Relaxed structures: Pm-3m Ba3SnO(100) on P4/nmm InBi(001)

4 cells of Ba3SnO(100) on 5 of InBi(001), with [001] along [120]; the film is strained by +0.1% and +0.1% in the plane and +0.1% along its normal. The learned potential PET-MAD placed the film on the substrate, for up to three pairs of terminations. DFT then relaxed up to 6 Å on each side of the interface, with the rest of the substrate held and the rest of the film rigid, and the same atoms of each slab alone.

The interface (36 Ba, 30 Bi, 30 In, 12 O and 12 Sn atoms), relaxed in r2SCAN+rVV10:
120
Lattice="4.8673 9.7347 0 -9.7347 4.8673 0 0 0 44.8" pbc="T T F"
Bi -4.854 2.441 7.113
Bi 0.013 2.441 7.113
Bi -4.854 7.308 7.113
Bi 0.013 7.308 7.113
Bi -4.854 12.176 7.113
In 0.003 0.005 8.903
In -2.421 2.437 8.9
In -4.865 4.872 8.903
In 0.002 4.872 8.903
In -7.288 7.305 8.9
In -2.421 7.305 8.9
In 2.447 7.305 8.9
In -4.865 9.74 8.903
In 0.002 9.74 8.903
In -2.421 12.172 8.9
Bi -7.302 4.871 10.785
Bi -2.435 4.871 10.785
Bi 2.433 4.871 10.785
Bi -2.435 9.739 10.785
Bi 2.433 9.738 10.785
Bi -4.867 2.434 12.109
Bi 0 2.434 12.109
Bi -4.867 7.301 12.109
Bi 0 7.301 12.109
Bi -4.867 12.168 12.109
In 0 0 14.006
In -2.434 2.434 14.006
In -4.867 4.867 14.006
In 0 4.867 14.006
In -7.301 7.301 14.006
In -2.434 7.301 14.006
In 2.434 7.301 14.006
In -4.867 9.735 14.006
In 0 9.735 14.006
In -2.434 12.168 14.006
Bi -7.301 4.867 15.903
Bi -2.434 4.867 15.903
Bi 2.434 4.867 15.903
Bi -2.434 9.735 15.903
Bi 2.434 9.735 15.903
Bi -4.817 2.476 17.343
Bi -4.851 7.287 17.336
Bi -0.079 2.466 17.351
Bi 0.016 7.262 17.366
Bi -4.911 12.15 17.351
In -7.334 7.237 19.073
In -2.421 7.355 19.147
In 0.055 9.742 19.099
In 4.842 9.741 19.111
In -2.425 12.16 19.062
In -4.894 4.887 19.182
In -0.022 4.861 19.22
In 2.422 7.255 19.23
In -4.864 9.711 19.163
In -2.448 2.481 19.256
Bi -7.354 4.814 20.942
Bi -2.364 9.792 20.929
Bi -7.304 9.586 20.969
Bi 2.45 9.739 20.984
Bi -2.491 4.995 21.111
Ba -3.64 2.508 23.504
Ba -5.128 6.152 23.537
Ba -0.031 4.046 23.603
Ba -1.549 7.584 23.655
Ba -9.013 5.233 24.007
Ba -2.472 11.505 23.977
O -5.911 3.75 24.145
Ba -5.97 9.848 24.141
O -1.28 1.742 24.164
O 0.808 6.401 24.194
O -3.936 8.454 24.174
Ba 2.124 8.468 24.182
Sn -7.466 7.518 26.538
Sn -0.176 9.966 26.543
Ba -6.058 3.975 26.624
Sn -5.004 12.419 26.567
Ba -1.482 1.65 26.651
Sn -2.587 5.11 26.669
Ba 0.871 6.178 26.678
Ba -3.695 8.584 26.651
O -1.373 1.452 29.38
Ba -3.807 2.669 29.38
O -6.24 3.886 29.38
Ba -0.156 3.886 29.38
Ba -8.674 5.103 29.38
Ba -5.023 6.319 29.38
O 1.061 6.319 29.38
Ba -1.373 7.536 29.38
O -3.807 8.753 29.38
Ba 2.277 8.753 29.38
Ba -6.24 9.97 29.38
Ba -2.59 11.187 29.38
Ba -1.373 1.452 32.102
Ba -6.24 3.886 32.102
Sn -2.59 5.103 32.102
Ba 1.061 6.319 32.102
Sn -7.457 7.536 32.102
Ba -3.807 8.753 32.102
Sn -0.156 9.97 32.102
Sn -5.024 12.404 32.102
Ba -3.804 2.678 34.805
Ba -0.159 3.892 34.802
Ba -8.671 5.111 34.805
Ba -5.026 6.326 34.802
Ba -1.37 7.545 34.805
Ba 2.275 8.759 34.802
Ba -6.237 9.979 34.805
Ba -2.593 11.193 34.802
O -1.38 1.463 34.953
O -6.248 3.897 34.953
O 1.053 6.33 34.953
O -3.814 8.764 34.953
Sn -2.593 5.111 37.219
Sn -7.461 7.545 37.219
Sn -0.16 9.979 37.219
Sn -5.027 12.412 37.219
Ba -1.373 1.454 37.692
Ba -6.241 3.888 37.692
Ba 1.06 6.322 37.692
Ba -3.807 8.755 37.692

The strained slab of Pm-3m Ba3SnO(100) alone (36 Ba, 12 O and 12 Sn atoms), relaxed in r2SCAN+rVV10:
60
Lattice="4.8673 9.7347 0 -9.7347 4.8673 0 0 0 26.88" pbc="T T F"
Ba -3.804 2.668 6.513
Ba -0.152 3.885 6.511
Ba -8.672 5.102 6.513
Ba -5.019 6.319 6.511
Ba -1.371 7.536 6.513
Ba 2.282 8.753 6.511
Ba -6.238 9.97 6.513
Ba -2.585 11.186 6.511
O -1.372 1.452 6.724
O -6.239 3.886 6.724
O 1.062 6.319 6.724
O -3.806 8.753 6.724
Sn -2.587 5.104 9.155
Sn -7.454 7.538 9.155
Sn -0.153 9.972 9.155
Sn -5.02 12.405 9.156
Ba -1.37 1.454 9.288
Ba -6.238 3.888 9.288
Ba 1.063 6.321 9.288
Ba -3.804 8.755 9.288
O -1.371 1.457 12.011
Ba -3.805 2.674 12.011
O -6.238 3.891 12.011
Ba -0.154 3.891 12.011
Ba -8.672 5.107 12.011
Ba -5.021 6.324 12.011
O 1.063 6.324 12.011
Ba -1.371 7.541 12.011
O -3.805 8.758 12.011
Ba 2.28 8.758 12.011
Ba -6.238 9.975 12.011
Ba -2.588 11.192 12.011
Ba -1.371 1.457 14.733
Ba -6.238 3.891 14.733
Sn -2.588 5.107 14.733
Ba 1.063 6.324 14.733
Sn -7.455 7.541 14.733
Ba -3.805 8.758 14.733
Sn -0.154 9.975 14.733
Sn -5.021 12.408 14.733
Ba -3.802 2.682 17.436
Ba -0.157 3.897 17.433
Ba -8.669 5.116 17.436
Ba -5.024 6.33 17.433
Ba -1.368 7.55 17.436
Ba 2.277 8.764 17.433
Ba -6.235 9.983 17.436
Ba -2.591 11.198 17.433
O -1.378 1.468 17.584
O -6.246 3.902 17.584
O 1.055 6.335 17.584
O -3.812 8.769 17.584
Sn -2.591 5.116 19.85
Sn -7.459 7.55 19.85
Sn -0.158 9.983 19.85
Sn -5.025 12.417 19.85
Ba -1.371 1.459 20.323
Ba -6.239 3.893 20.323
Ba 1.062 6.327 20.323
Ba -3.805 8.76 20.323

The interface (36 Ba, 30 Bi, 30 In, 12 O and 12 Sn atoms), relaxed in r2SCAN+rVV10:
120
Lattice="4.8673 9.7347 0 -9.7347 4.8673 0 0 0 43.2" pbc="T T F"
Bi -4.854 2.441 6.672
Bi 0.013 2.441 6.672
Bi -4.854 7.308 6.672
Bi 0.013 7.308 6.672
Bi -4.854 12.176 6.672
In 0.003 0.005 8.461
In -2.421 2.437 8.459
In -4.865 4.872 8.461
In 0.002 4.872 8.461
In -7.288 7.305 8.459
In -2.421 7.305 8.459
In 2.447 7.305 8.459
In -4.865 9.74 8.461
In 0.002 9.74 8.461
In -2.421 12.172 8.459
Bi -7.302 4.871 10.344
Bi -2.435 4.871 10.344
Bi 2.433 4.871 10.344
Bi -2.435 9.739 10.344
Bi 2.433 9.738 10.344
Bi -4.867 2.434 11.668
Bi 0 2.434 11.668
Bi -4.867 7.301 11.668
Bi 0 7.301 11.668
Bi -4.867 12.168 11.668
In 0 0 13.565
In -2.434 2.434 13.565
In -4.867 4.867 13.565
In 0 4.867 13.565
In -7.301 7.301 13.565
In -2.434 7.301 13.565
In 2.434 7.301 13.565
In -4.867 9.735 13.565
In 0 9.735 13.565
In -2.434 12.168 13.565
Bi -7.301 4.867 15.462
Bi -2.434 4.867 15.462
Bi 2.434 4.867 15.462
Bi -2.434 9.735 15.462
Bi 2.434 9.735 15.462
Bi -4.803 7.269 16.754
Bi -5.016 11.918 16.851
Bi -0.108 7.374 16.99
Bi 0.296 2.119 17.152
Bi -0.312 11.882 17.393
In -0.199 4.781 18.433
In 2.476 8.456 18.395
In -4.781 4.888 18.527
In -2.442 1.983 18.617
In -7.009 7.889 18.676
In -2.682 7.354 18.86
In -2.88 12.552 18.872
In -6.014 10.494 19.263
In -0.262 9.301 19.432
In 0.018 0.167 19.469
Bi -2.374 4.66 20.425
Bi -3.302 10.043 20.601
Bi -6.72 5.722 20.742
Bi 1.385 6.828 20.898
Ba -0.281 12.215 21.458
Bi -1.936 1.168 21.86
Ba -6.385 9.048 22.541
Ba -1.723 7.189 22.67
Ba -4.007 13.875 22.867
Sn -0.246 3.162 23.211
Sn -5.295 5.692 23.348
Sn 2.138 8.236 23.32
Sn -2.944 10.478 23.478
Ba -2.893 4.329 25.456
Ba 0.746 5.62 25.551
Ba -7.77 6.84 25.748
O -1.644 6.854 25.682
Ba -0.419 9.342 25.677
Ba 3.179 10.536 25.663
Ba -1.61 12.922 25.731
Ba -4.115 7.994 25.763
O -6.577 9.271 25.77
Ba -5.344 11.672 25.805
O -4.099 14.106 25.76
O 0.775 11.727 25.951
Sn -0.453 3.185 28.432
Sn -5.321 5.618 28.432
Ba -1.67 6.835 28.432
Sn 1.98 8.052 28.432
Ba -6.538 9.269 28.432
Sn -2.887 10.486 28.432
Ba 0.763 11.703 28.432
Ba -4.104 14.136 28.432
Ba -2.887 4.402 31.154
Ba 0.763 5.618 31.154
Ba -7.754 6.835 31.154
O -1.67 6.835 31.154
Ba -4.104 8.052 31.154
O -6.538 9.269 31.154
Ba -0.453 9.269 31.154
Ba 3.197 10.486 31.154
Ba -5.321 11.703 31.154
O 0.763 11.703 31.154
Ba -1.67 12.919 31.154
O -4.104 14.136 31.154
Ba -1.673 6.829 33.88
Ba -6.541 9.262 33.88
Ba 0.76 11.696 33.88
Ba -4.107 14.13 33.88
Sn -0.45 3.179 34.066
Sn -5.317 5.613 34.066
Sn 1.984 8.046 34.066
Sn -2.883 10.48 34.066
O -1.667 6.833 36.433
O -6.534 9.267 36.433
O 0.767 11.701 36.433
O -4.101 14.134 36.433
Ba -2.882 4.386 36.611
Ba 0.761 5.61 36.607
Ba -7.75 6.82 36.611
Ba -4.106 8.044 36.607
Ba -0.449 9.254 36.611
Ba 3.195 10.478 36.607
Ba -5.316 11.687 36.611
Ba -1.673 12.911 36.607

The strained slab of Pm-3m Ba3SnO(100) alone (36 Ba, 12 O and 12 Sn atoms), relaxed in r2SCAN+rVV10:
60
Lattice="4.8673 9.7347 0 -9.7347 4.8673 0 0 0 26.88" pbc="T T F"
Ba -1.696 6.853 6.606
Ba -6.563 9.287 6.606
Ba 0.738 11.722 6.606
Ba -4.129 14.155 6.606
Sn -0.479 3.204 7.114
Sn -5.347 5.637 7.114
Sn 1.954 8.071 7.113
Sn -2.913 10.505 7.114
Ba -2.913 4.42 9.425
Ba 0.738 5.638 9.424
Ba -7.781 6.855 9.425
O -1.696 6.854 9.358
Ba -4.129 8.071 9.424
O -6.563 9.288 9.358
Ba -0.479 9.288 9.424
Ba 3.171 10.504 9.425
Ba -5.347 11.722 9.424
O 0.738 11.722 9.359
Ba -1.696 12.938 9.425
O -4.129 14.155 9.359
Sn -0.477 3.202 12.158
Sn -5.345 5.636 12.158
Ba -1.694 6.853 12.158
Sn 1.956 8.069 12.158
Ba -6.562 9.286 12.158
Sn -2.911 10.503 12.158
Ba 0.739 11.72 12.158
Ba -4.128 14.154 12.158
Ba -2.911 4.419 14.88
Ba 0.739 5.636 14.88
Ba -7.778 6.853 14.88
O -1.694 6.853 14.88
Ba -4.128 8.069 14.88
O -6.562 9.286 14.88
Ba -0.477 9.286 14.88
Ba 3.173 10.503 14.88
Ba -5.345 11.72 14.88
O 0.739 11.72 14.88
Ba -1.694 12.937 14.88
O -4.128 14.154 14.88
Ba -1.697 6.846 17.605
Ba -6.565 9.28 17.605
Ba 0.736 11.714 17.605
Ba -4.131 14.147 17.605
Sn -0.474 3.196 17.792
Sn -5.341 5.63 17.792
Sn 1.96 8.064 17.792
Sn -2.908 10.497 17.792
O -1.691 6.851 20.159
O -6.558 9.284 20.159
O 0.743 11.718 20.159
O -4.125 14.152 20.159
Ba -2.907 4.404 20.337
Ba 0.737 5.628 20.333
Ba -7.774 6.837 20.337
Ba -4.13 8.062 20.333
Ba -0.473 9.271 20.337
Ba 3.17 10.495 20.333
Ba -5.34 11.705 20.337
Ba -1.697 12.929 20.333
